Relaxed structures from a DFT study of these cases:
- an O vacancy with added 2 H near the interface of amorphous Al2O3 on amorphous InGaZnO4
- an O vacancy near the interface of amorphous Al2O3 on amorphous InGaZnO4

They can include metastable forms and reference structures, such as a clean host or a free molecule. Learned potentials proposed many of the starting structures, and made any amorphous part.

A periodic cell (Al52Ga20H2In20O157Zn20, charge +2), relaxed in HSE06:
271
Lattice="11 0 0 0 11 0 0 0 25.6374" pbc="T T T"
Ga 8.331 3.797 0.092
O 7.563 9.359 0.133
O 0.364 10.077 0.232
H 8.751 6.189 0.376
In 2.424 4.074 0.644
Zn 3.494 0.633 0.724
O 5.777 7.344 0.725
Zn 6.453 10.634 0.864
O 9.113 5.526 0.98
In 3.696 7.653 1.038
In 9.416 9.192 0.96
O 5.765 3.195 1.081
Ga 5.744 5.449 1.134
O 3.878 5.469 1.124
O 1.554 7.888 1.161
In 0.144 6.345 1.274
Zn 10.863 3.047 1.518
O 3.02 2.325 1.624
O 8.971 2.965 1.576
O 3.391 9.903 1.598
O 0.28 1.139 1.673
Zn 1.504 9.804 1.873
O 0.89 4.549 2.21
O 5.679 0.303 2.43
Ga 5.854 2.147 2.525
O 9.676 7.631 2.5
O 8.789 10.59 2.46
O 6.412 5.604 2.892
Ga 10.331 0.386 3.048
Zn 8.463 6.002 3.074
O 4.303 7.746 3.087
Ga 2.861 2.105 3.448
Zn 8.821 2.956 3.513
O 0.394 9.833 3.479
O 1.019 6.776 3.623
In 4.239 9.924 3.552
O 7.198 2.038 3.75
O 4.63 2.711 3.845
Zn 5.005 4.723 4.03
Ga 1.319 4.932 4.009
Ga 10.735 8.088 3.957
O 2.847 0.409 4.083
O 9.315 4.635 4.247
Zn 2.85 7.169 4.221
In 7.397 10.938 4.17
In 6.001 7.386 4.34
O 1.644 3.071 4.372
O 10.08 1.53 4.461
O 3.196 5.241 4.545
O 6.024 9.433 4.451
O 7.907 6.945 4.988
Zn 1.58 10.255 5.046
O 2.93 8.876 5.112
Ga 5.663 2.432 5.52
O 6.191 4.214 5.522
O 8.773 10.105 5.508
Zn 0.112 2.987 5.668
O 10.634 8.16 5.744
O 6.56 0.92 5.934
O 0.84 4.972 5.884
In 8.252 5.033 5.974
O 5.033 6.861 6.139
In 2.763 4.079 6.38
In 9.753 0.599 6.5
O 4.091 2.351 6.561
In 8.67 8.284 6.618
Zn 0.266 6.59 6.746
O 0.806 10.791 6.737
In 3.828 8.319 6.936
O 9.686 2.661 7.014
Zn 2.694 0.978 7.131
O 1.452 2.587 7.18
O 4.125 10.417 7.285
Zn 5.62 5.436 7.423
O 9.379 6.341 7.366
O 1.72 7.733 7.605
In 6.338 10.852 7.67
O 7.41 4.478 7.793
O 7.034 8.846 7.807
Ga 0.799 9.344 7.917
O 3.972 4.517 7.997
O 8.409 0.456 8.144
In 8.051 2.591 8.513
O 6.047 1.917 8.64
Ga 4.379 2.745 8.564
O 10.099 9.058 8.604
In 0.217 3.046 8.819
Zn 8.543 5.536 9.023
O 4.17 8.351 9.026
O 3.298 1.195 9.102
Ga 3.858 10.247 9.182
O 5.884 6.134 9.304
O 1.948 9.791 9.349
O 10.929 1.105 9.514
O 9.418 3.816 9.634
Zn 2.233 7.617 9.588
In 6.265 8.165 9.646
O 5.666 10.414 9.786
O 1.656 3.895 10.015
In 9.323 10.957 9.988
Zn 1.626 0.532 10.133
Ga 9.965 7.916 10.12
O 8.303 7.075 10.222
O 4.488 3.445 10.379
Ga 4.672 5.303 10.392
O 0.458 6.924 10.365
Zn 6.096 1.275 10.561
O 8.049 1.534 10.58
O 3.188 6.435 10.774
Ga 2.842 3.013 11.205
O 9.722 9.387 11.274
In 1.163 5.317 11.586
O 2.151 1.401 11.72
In 9.173 2.858 11.728
O 5.862 8.491 11.948
O 3.354 9.357 11.869
Zn 7.52 6.267 11.964
Ga 4.193 7.522 11.991
O 5.413 5.938 12.052
O 5.204 1.225 12.246
O 10.948 3.648 12.256
O 8.082 4.51 12.403
Zn 4.966 10.336 12.404
O 2.809 4.253 12.528
O 10.084 1.085 12.784
Ga 0.909 1.246 13.055
Ga 9.764 8.939 13.065
O 8.27 7.754 13.207
Ga 2.258 9.111 13.344
Zn 4.314 4.905 13.444
O 0.515 8.271 13.394
O 3.241 7.347 13.532
O 0.558 5.589 13.611
Ga 5.871 2.039 13.713
O 7.72 2.165 13.782
Ga 6.651 8.422 13.752
O 1.471 10.724 13.939
Al 0.059 3.964 14.049
O 5.828 3.843 14.062
Al 7.721 4.026 14.057
O 6.205 10.165 14.086
O 0.985 2.482 14.359
Al 0.638 6.961 14.599
O 9.462 9.95 14.554
In 9.263 1.092 14.776
O 9.424 3.743 14.823
O 7.451 5.536 15.054
O 3.049 9.206 15.148
O 5.74 7.572 15.236
Al 3.598 7.477 15.338
O 5.284 1.434 15.406
O 4.087 5.674 15.388
O 10.182 7.218 15.532
O 1.927 6.75 15.743
Al 1.862 10.397 15.672
Al 6.165 10.917 15.675
Al 5.802 5.632 15.819
O 3.045 3.384 15.911
O 0.629 4.251 16.039
Al 8.648 6.463 16.009
Al 9.802 8.942 15.955
Al 1.393 2.496 16.103
Al 2.379 5.026 16.107
O 7.806 0.315 16.226
O 2.195 0.943 16.35
O 8.197 8.214 16.364
O 0.391 9.615 16.438
O 10.534 1.886 16.543
Al 4.573 2.732 16.461
Al 9.847 3.608 16.65
O 5.737 4.065 16.823
O 5.532 9.729 16.816
Al 6.514 8.186 16.906
O 8.111 2.818 17.239
O 8.961 5.154 17.169
O 3.916 7.64 17.279
O 6.659 6.345 17.385
Al 7.318 4.334 17.592
Al 7.893 1.169 17.766
Al 4.162 9.284 17.816
O 2.665 10.085 17.765
O 2.335 5.229 17.886
O 4.243 1.859 17.96
O 1.533 2.558 18.081
Al 0.919 9.513 18.15
Al 2.578 0.989 18.162
Al 2.712 6.862 18.333
Al 10.876 1.797 18.587
O 10.364 3.593 18.553
O 1.282 7.83 18.642
O 6.494 0.555 18.686
O 6.796 8.475 18.698
O 0.835 0.194 18.835
O 9.306 0.859 18.777
Al 1.198 4.217 18.825
O 10.198 9.076 18.762
Al 7.258 6.781 19.102
O 7.492 4.619 19.349
O 8.995 6.72 19.324
Al 9.428 4.936 19.437
Al 5.047 1.42 19.48
Al 10.658 7.432 19.471
O 4.579 9.294 19.596
O 0.218 5.611 19.661
Al 9.496 10.376 19.699
Al 6.41 9.925 19.77
O 3.3 0.78 19.944
O 3.598 6.688 19.856
O 2.207 4.054 20.332
O 6.069 6.363 20.347
O 0.523 1.963 20.443
O 5.844 2.741 20.546
O 7.999 10.2 20.526
Al 1.017 0.238 20.693
Al 6.195 4.609 20.745
Al 4.931 7.726 20.666
O 1.999 9.689 20.838
O 5.569 0.231 20.887
Al 3.05 5.454 20.978
Al 3.724 10.304 20.967
O 10.437 10.538 21.123
O 9.504 4.693 21.199
O 10.926 7.604 21.226
O 6.273 8.724 21.423
Al 1.461 2.95 21.503
Al 6.629 1.49 21.673
O 4.497 4.662 21.653
Al 0.111 5.681 21.66
Al 1.644 8.144 21.738
O 1.886 6.342 21.923
O 3.694 8.263 21.923
Al 7.671 9.509 22.12
O 8.219 2.183 22.2
O 6.974 4.613 22.423
O 1.083 0.479 22.531
O 2.85 2.419 22.535
Al 8.63 3.928 22.468
O 0.645 4.045 22.539
Al 4.415 3.17 22.608
O 3.826 10.783 22.777
Al 10.648 10.373 22.862
O 7.196 0.028 23.046
O 5.513 1.83 23.044
O 9.165 9.118 22.964
Al 2.541 0.84 23.311
O 10.407 6.041 23.291
O 0.703 8.829 23.316
Al 10.123 7.716 23.479
Al 4.236 8.156 23.579
Al 5.397 10.989 23.643
Al 8.428 1.269 23.74
Al 5.982 5.212 23.797
O 5.349 6.807 23.79
O 9.318 3.854 24.112
O 9.992 0.555 24.154
O 4.832 3.848 24.215
Al 0.071 4.393 24.169
O 5.492 9.278 24.179
H 7.873 7.296 24.256
O 2.915 8.237 24.714
O 7.517 2.154 24.95
Al 6.582 8.029 24.947
O 2.156 0.752 24.974
Al 5.776 2.495 25.055
Al 1.169 8.566 25.109
O 5.197 0.774 25.286
O 0.519 2.833 25.263
O 6.899 4.99 25.317
O 1.116 5.339 25.276
O 10.417 7.799 25.279
Al 0.429 0.963 25.462

A periodic cell (Al52Ga20H2In20O157Zn20), relaxed in HSE06:
271
Lattice="11 0 0 0 11 0 0 0 25.6374" pbc="T T T"
O 0.232 9.913 0.194
Ga 8.292 3.753 0.297
In 2.599 3.972 0.512
O 5.575 7.239 0.523
Zn 6.965 0.374 0.696
Zn 3.547 0.555 0.687
H 7.936 7.548 0.72
Ga 5.691 5.383 1.049
In 9.216 8.919 0.974
O 5.847 3.251 1.128
O 9.087 5.23 1.1
In 10.992 6.136 1.134
In 3.555 7.557 1.085
O 1.424 7.738 1.154
O 3.842 5.416 1.322
O 3.071 2.225 1.643
O 9.038 2.609 1.594
Zn 10.95 2.898 1.616
O 3.307 9.837 1.609
O 0.375 0.948 1.725
Zn 1.411 9.709 1.817
O 0.941 4.466 2.181
O 5.795 0.332 2.314
Ga 5.783 2.155 2.547
O 9.739 7.467 2.546
O 8.754 10.486 2.459
O 6.407 5.62 2.823
Zn 8.482 5.824 2.896
Ga 10.308 0.252 3.037
O 4.325 7.727 3.079
Ga 2.842 2.042 3.441
Zn 8.845 2.867 3.501
O 0.401 9.736 3.502
In 4.256 9.902 3.481
O 1.128 6.724 3.738
O 7.136 2.089 3.807
O 4.594 2.708 3.873
Zn 5.016 4.717 3.946
Ga 1.378 4.884 3.964
Ga 10.795 7.971 3.958
In 7.374 10.937 4.119
O 2.914 0.382 4.16
O 9.305 4.55 4.255
Zn 2.936 7.122 4.292
In 6.041 7.37 4.288
O 10.076 1.434 4.439
O 1.63 3.017 4.367
O 6.015 9.428 4.422
O 3.236 5.179 4.574
O 7.898 6.93 5.025
Zn 1.599 10.203 5.024
O 2.972 8.856 5.127
Ga 5.72 2.439 5.481
O 6.175 4.248 5.507
O 8.727 10.075 5.497
Zn 0.13 2.984 5.667
O 10.644 8.133 5.753
O 6.6 0.92 5.944
O 0.874 4.925 5.896
In 8.248 5.028 5.938
O 5.054 6.872 6.115
In 9.768 0.55 6.443
In 2.802 4.055 6.383
O 4.162 2.349 6.585
In 8.665 8.246 6.57
Zn 0.29 6.556 6.719
O 0.817 10.758 6.724
In 3.87 8.326 6.931
O 9.751 2.603 7.018
Zn 2.759 0.964 7.101
O 1.509 2.546 7.185
O 4.166 10.423 7.293
Zn 5.639 5.421 7.364
O 9.4 6.321 7.367
O 1.741 7.719 7.615
In 6.384 10.837 7.657
O 7.434 4.441 7.767
O 7.074 8.837 7.819
Ga 0.825 9.329 7.91
O 4.006 4.517 8.012
O 8.457 0.436 8.128
In 8.096 2.561 8.476
Ga 4.435 2.735 8.553
O 6.098 1.897 8.66
O 10.144 9.075 8.661
In 0.26 3.022 8.81
Zn 8.557 5.518 8.997
O 4.202 8.355 9.025
O 3.344 1.191 9.126
Ga 3.896 10.254 9.182
O 5.925 6.134 9.267
O 1.983 9.797 9.345
O 10.975 1.121 9.601
O 9.436 3.786 9.61
Zn 2.268 7.636 9.58
In 6.296 8.159 9.643
O 5.707 10.396 9.786
O 1.693 3.908 9.997
In 9.383 10.911 9.95
Ga 9.994 7.907 10.149
Zn 1.679 0.523 10.173
O 8.34 7.052 10.226
O 4.537 3.449 10.37
Ga 4.707 5.308 10.352
O 0.506 6.949 10.402
Zn 6.151 1.242 10.56
O 8.102 1.471 10.587
O 3.227 6.447 10.761
Ga 2.885 3.027 11.173
O 9.752 9.376 11.311
In 1.243 5.354 11.584
O 2.193 1.436 11.749
In 9.192 2.834 11.692
O 3.376 9.37 11.883
O 5.451 5.94 12.02
Zn 7.543 6.253 11.961
Ga 4.227 7.527 11.995
O 5.889 8.496 11.956
O 10.94 3.728 12.163
O 5.276 1.22 12.253
O 8.13 4.501 12.402
Zn 4.995 10.337 12.424
O 2.86 4.273 12.495
O 10.159 1.161 12.841
Ga 0.984 1.305 13.121
Ga 9.791 8.908 13.097
O 8.291 7.736 13.207
Zn 4.362 4.907 13.435
O 0.546 8.262 13.443
Ga 2.279 9.117 13.362
O 3.272 7.345 13.53
Ga 5.941 2.041 13.718
O 0.63 5.584 13.665
O 7.791 2.19 13.834
Ga 6.684 8.426 13.766
Al 0.003 3.989 13.909
O 5.877 3.845 14.024
O 1.524 10.761 13.958
Al 7.767 4.053 14.07
O 6.246 10.174 14.086
O 1.036 2.643 14.358
O 9.479 9.915 14.578
Al 0.661 6.958 14.666
In 9.3 1.042 14.802
O 9.486 3.88 14.846
O 7.47 5.561 15.054
O 3.087 9.213 15.131
O 5.745 7.595 15.225
Al 3.65 7.495 15.342
O 5.317 1.439 15.396
O 4.135 5.685 15.367
O 10.202 7.211 15.602
Al 1.933 10.423 15.7
Al 6.186 10.917 15.686
Al 5.834 5.66 15.838
O 1.981 6.75 15.77
O 3.071 3.392 15.891
Al 9.821 8.948 16.028
Al 1.387 2.527 16.128
Al 2.491 5.045 16.146
Al 8.646 6.462 16.067
O 7.829 0.279 16.236
O 2.222 0.995 16.334
O 10.523 1.874 16.4
O 0.704 4.261 16.419
O 8.194 8.22 16.371
O 0.438 9.645 16.401
Al 4.589 2.732 16.451
Al 9.838 3.561 16.679
O 5.744 4.073 16.795
O 5.527 9.738 16.802
Al 6.51 8.201 16.932
O 8.076 2.782 17.222
O 8.921 5.12 17.216
O 3.962 7.665 17.3
O 6.647 6.373 17.369
Al 7.284 4.286 17.629
O 2.705 10.139 17.7
Al 7.906 1.134 17.781
O 2.588 5.222 17.912
Al 4.187 9.309 17.856
O 4.276 1.89 17.957
O 1.519 2.525 18.129
Al 0.954 9.555 18.114
Al 2.61 1.024 18.176
Al 2.743 6.89 18.352
O 10.276 3.468 18.534
Al 1.106 4.313 18.489
O 1.357 7.922 18.591
O 10.183 9.072 18.622
O 6.49 0.521 18.653
Al 10.891 1.785 18.748
O 6.741 8.482 18.712
O 9.33 0.804 18.766
O 0.856 0.175 18.868
O 0.085 5.732 18.9
Al 7.189 6.768 19.144
Al 9.436 5.014 19.224
O 7.451 4.709 19.337
Al 10.662 7.414 19.296
O 8.92 6.801 19.358
Al 5.106 1.475 19.488
O 4.554 9.329 19.634
Al 9.479 10.302 19.677
Al 6.382 9.949 19.791
O 3.308 0.836 19.923
O 3.454 6.774 19.97
O 1.819 4.262 20.31
O 5.937 6.368 20.34
O 0.452 1.87 20.522
O 5.974 2.778 20.451
O 7.989 10.164 20.518
Al 1.006 0.158 20.74
Al 6.14 4.604 20.78
Al 4.855 7.748 20.765
O 2.056 9.695 20.849
O 5.556 0.326 20.878
O 9.756 4.65 20.95
Al 2.95 5.446 21
O 0.074 7.441 21.034
Al 3.763 10.415 20.982
O 10.437 10.396 21.106
Al 1.335 3.003 21.453
O 6.21 8.762 21.455
O 4.357 4.532 21.579
Al 0.104 5.667 21.746
Al 1.698 8.108 21.721
Al 6.572 1.648 21.817
O 3.631 8.286 22.022
O 1.851 6.268 22.11
Al 7.575 9.619 22.147
O 8.233 2.357 22.223
O 7.173 4.884 22.308
Al 8.83 4.186 22.381
O 2.698 2.431 22.494
O 1.064 0.354 22.569
O 0.499 3.978 22.63
O 3.895 10.915 22.788
Al 4.133 3.378 22.901
Al 10.577 10.325 22.875
O 6.983 0.129 22.981
O 9.867 5.986 23.043
O 9.051 9.088 22.982
O 5.602 2.427 23.116
Al 2.505 0.845 23.332
O 0.594 8.709 23.254
Al 9.998 7.659 23.443
O 4.978 6.414 23.48
Al 6.539 5.806 23.694
Al 4.184 7.926 23.654
Al 8.682 1.757 23.837
Al 5.385 10.797 23.771
O 9.985 0.581 24.13
O 9.315 3.575 24.145
H 7.418 7.226 24.065
O 5.436 9.091 24.239
Al 0.107 3.94 24.315
O 4.056 3.507 24.668
O 2.822 8.12 24.736
O 2.135 0.562 24.985
Al 5.669 2.628 25.001
O 7.481 2.047 25.129
O 6.749 4.771 25.137
Al 1.07 8.424 25.08
O 5.171 0.834 25.208
O 1.043 5.117 25.208
O 10.382 7.611 25.185
O 0.518 2.569 25.335
Al 6.684 8.294 25.319
Al 0.415 0.747 25.498
O 7.594 9.784 25.584

A periodic cell (Al52Ga20H2In20O157Zn20), relaxed in HSE06:
271
Lattice="11 0 0 0 11 0 0 0 25.6374" pbc="T T T"
Ga 8.313 3.74 0.243
O 7.554 9.498 0.184
O 0.3 9.964 0.201
In 2.623 3.995 0.444
Zn 6.859 0.184 0.698
Zn 3.516 0.584 0.695
O 5.725 7.317 0.794
O 9.104 5.278 1.025
Ga 5.756 5.409 1.034
In 9.384 9.098 0.996
O 5.912 3.298 1.119
In 3.605 7.563 1.096
O 1.445 7.763 1.125
O 3.898 5.433 1.232
In 0.027 6.175 1.156
Zn 10.948 2.975 1.536
O 3.084 2.284 1.618
O 9.036 2.671 1.588
O 3.34 9.862 1.605
O 0.387 1.032 1.688
Zn 1.452 9.71 1.807
O 0.925 4.502 2.2
O 5.809 0.362 2.357
Ga 5.843 2.195 2.539
O 9.646 7.556 2.502
O 8.792 10.594 2.452
O 6.425 5.6 2.844
Zn 8.481 5.81 2.849
Ga 10.355 0.348 3.026
O 4.274 7.736 3.114
Ga 2.857 2.083 3.417
Zn 8.867 2.904 3.495
O 0.389 9.773 3.468
In 4.254 9.922 3.492
O 1.048 6.758 3.704
O 7.165 2.125 3.823
O 4.615 2.733 3.847
Ga 10.723 8.021 3.935
Zn 4.993 4.742 3.95
Ga 1.345 4.911 3.97
O 2.896 0.41 4.122
In 7.373 10.959 4.111
O 9.303 4.6 4.236
Zn 2.855 7.164 4.29
In 6.027 7.376 4.266
O 1.671 3.049 4.386
O 6.021 9.435 4.406
O 10.117 1.49 4.453
O 3.209 5.23 4.562
O 7.883 6.964 5.03
Zn 1.581 10.24 5.007
O 2.943 8.89 5.135
Ga 5.717 2.458 5.473
O 6.155 4.27 5.512
O 8.729 10.104 5.482
Zn 0.141 2.985 5.666
O 10.62 8.16 5.734
O 6.579 0.927 5.931
O 0.856 4.945 5.886
In 8.233 5.062 5.921
O 5.056 6.89 6.112
In 9.766 0.569 6.445
In 2.795 4.067 6.36
O 4.153 2.359 6.569
In 8.646 8.271 6.567
Zn 0.27 6.581 6.702
O 0.81 10.774 6.719
In 3.863 8.336 6.922
O 9.751 2.615 7.023
Zn 2.752 0.978 7.098
O 1.505 2.563 7.185
O 4.159 10.433 7.289
Zn 5.628 5.431 7.355
O 9.39 6.345 7.36
O 1.727 7.73 7.605
In 6.37 10.854 7.653
O 7.436 4.453 7.753
O 7.067 8.859 7.823
Ga 0.82 9.343 7.906
O 3.993 4.525 8
O 8.447 0.446 8.121
In 8.09 2.574 8.47
Ga 4.423 2.745 8.54
O 6.089 1.908 8.65
O 10.14 9.086 8.659
In 0.25 3.03 8.808
Zn 8.556 5.527 8.985
O 4.19 8.359 9.017
O 3.334 1.202 9.118
Ga 3.885 10.259 9.177
O 5.919 6.137 9.261
O 1.977 9.805 9.342
O 10.962 1.128 9.599
O 9.427 3.794 9.611
Zn 2.263 7.63 9.57
In 6.285 8.163 9.638
O 5.69 10.404 9.787
In 9.373 10.911 9.943
O 1.688 3.905 9.999
Ga 9.991 7.909 10.143
Zn 1.667 0.532 10.166
O 8.337 7.054 10.222
Ga 4.704 5.307 10.345
O 4.532 3.448 10.361
O 0.502 6.946 10.398
Zn 6.139 1.251 10.55
O 8.093 1.471 10.583
O 3.223 6.444 10.755
Ga 2.881 3.022 11.171
O 9.748 9.375 11.308
In 1.237 5.346 11.582
O 2.191 1.428 11.749
In 9.189 2.825 11.69
O 3.375 9.358 11.884
O 5.451 5.931 12.014
Zn 7.546 6.243 11.952
Ga 4.225 7.518 11.989
O 5.888 8.487 11.95
O 5.274 1.212 12.248
O 10.939 3.711 12.161
O 8.133 4.493 12.41
Zn 5 10.327 12.411
O 2.858 4.267 12.494
O 10.156 1.147 12.844
Ga 0.982 1.287 13.121
Ga 9.789 8.9 13.093
O 8.291 7.725 13.203
Zn 4.366 4.897 13.43
O 0.545 8.246 13.437
Ga 2.28 9.102 13.361
O 3.279 7.329 13.528
Ga 5.944 2.028 13.713
O 0.625 5.565 13.663
O 7.792 2.177 13.834
Ga 6.683 8.408 13.764
Al 10.998 3.969 13.908
O 5.878 3.832 14.027
O 1.517 10.741 13.96
Al 7.771 4.039 14.075
O 6.242 10.155 14.085
O 1.028 2.623 14.361
O 9.48 9.9 14.581
Al 0.66 6.941 14.658
In 9.301 1.032 14.807
O 9.488 3.857 14.855
O 7.476 5.543 15.066
O 3.082 9.193 15.134
O 5.754 7.575 15.232
Al 3.65 7.473 15.341
O 5.321 1.419 15.386
O 4.14 5.666 15.367
O 10.202 7.19 15.595
Al 1.923 10.396 15.705
Al 6.188 10.897 15.684
Al 5.838 5.639 15.845
O 1.98 6.728 15.76
O 3.069 3.371 15.882
Al 9.821 8.925 16.024
Al 1.384 2.506 16.131
Al 2.487 5.024 16.138
Al 8.655 6.438 16.078
O 7.83 0.26 16.238
O 2.212 0.97 16.33
O 10.522 1.853 16.419
Al 4.595 2.718 16.434
O 0.7 4.236 16.431
O 8.201 8.195 16.39
O 0.433 9.617 16.417
Al 9.85 3.546 16.699
O 5.754 4.05 16.797
O 5.537 9.718 16.811
Al 6.513 8.174 16.942
O 8.086 2.756 17.237
O 8.934 5.099 17.227
O 3.969 7.646 17.294
O 6.652 6.344 17.387
Al 7.299 4.265 17.632
O 2.701 10.116 17.698
Al 7.917 1.105 17.788
Al 4.185 9.29 17.85
O 4.281 1.86 17.926
O 2.597 5.2 17.897
O 1.518 2.492 18.128
Al 0.955 9.519 18.131
Al 2.611 0.997 18.165
Al 2.764 6.859 18.357
Al 1.143 4.282 18.517
O 10.274 3.443 18.576
O 1.381 7.891 18.614
O 6.5 0.495 18.667
O 6.74 8.446 18.729
O 10.203 9.028 18.654
O 9.337 0.763 18.778
Al 10.895 1.753 18.755
O 0.855 0.136 18.899
O 0.114 5.687 18.954
Al 7.213 6.739 19.16
Al 9.461 4.993 19.276
Al 10.695 7.377 19.347
O 7.459 4.663 19.35
O 8.94 6.768 19.365
Al 5.095 1.438 19.457
O 4.552 9.305 19.632
Al 9.495 10.261 19.699
Al 6.391 9.912 19.806
O 3.341 0.815 19.89
O 3.522 6.711 19.945
O 1.935 4.19 20.279
O 5.92 2.742 20.445
O 5.99 6.341 20.395
O 0.45 1.853 20.524
O 7.998 10.136 20.529
Al 4.877 7.728 20.736
Al 0.966 0.125 20.782
Al 6.129 4.556 20.758
O 5.559 0.285 20.88
O 2.075 9.687 20.892
Al 2.966 5.43 21.014
Al 3.757 10.412 20.963
O 9.708 4.724 21.06
O 0.083 7.405 21.08
O 10.427 10.316 21.15
Al 1.37 2.982 21.437
O 6.211 8.761 21.455
O 4.402 4.592 21.692
Al 6.578 1.563 21.752
Al 1.672 8.107 21.811
Al 0.112 5.713 21.895
O 3.679 8.18 22.03
O 8.256 2.167 22.124
O 1.891 6.256 22.122
Al 7.61 9.568 22.157
Al 8.761 3.9 22.276
O 7.106 4.599 22.292
O 2.741 2.393 22.453
O 1.005 0.389 22.582
O 0.572 3.977 22.597
H 8.009 6.738 22.83
O 3.858 10.892 22.771
Al 4.179 3.297 22.878
Al 10.604 10.179 22.931
O 7.048 0.092 23.006
O 5.56 2.191 23.106
O 9.033 8.995 23.067
Al 2.47 0.834 23.305
O 0.789 8.812 23.294
O 10.183 5.866 23.425
Al 6.856 5.804 23.584
Al 5.372 0 23.726
Al 4.261 8.103 23.657
Al 8.64 1.617 23.811
O 5.586 6.936 23.817
Al 9.324 7.357 23.811
O 9.254 3.489 24.029
O 9.96 0.489 24.168
Al 0.016 4.154 24.241
O 5.382 9.33 24.321
O 4.152 3.537 24.624
O 2.908 8.066 24.758
H 7.892 7.242 24.929
O 2.138 0.672 24.977
Al 5.708 2.622 25.034
Al 1.088 8.414 25.026
O 7.479 1.996 25.113
O 6.833 4.802 25.087
O 1.1 5.163 25.237
Al 6.505 8.208 25.167
O 5.177 0.869 25.282
O 0.427 2.675 25.257
O 10.314 7.705 25.276
Al 0.405 0.835 25.455
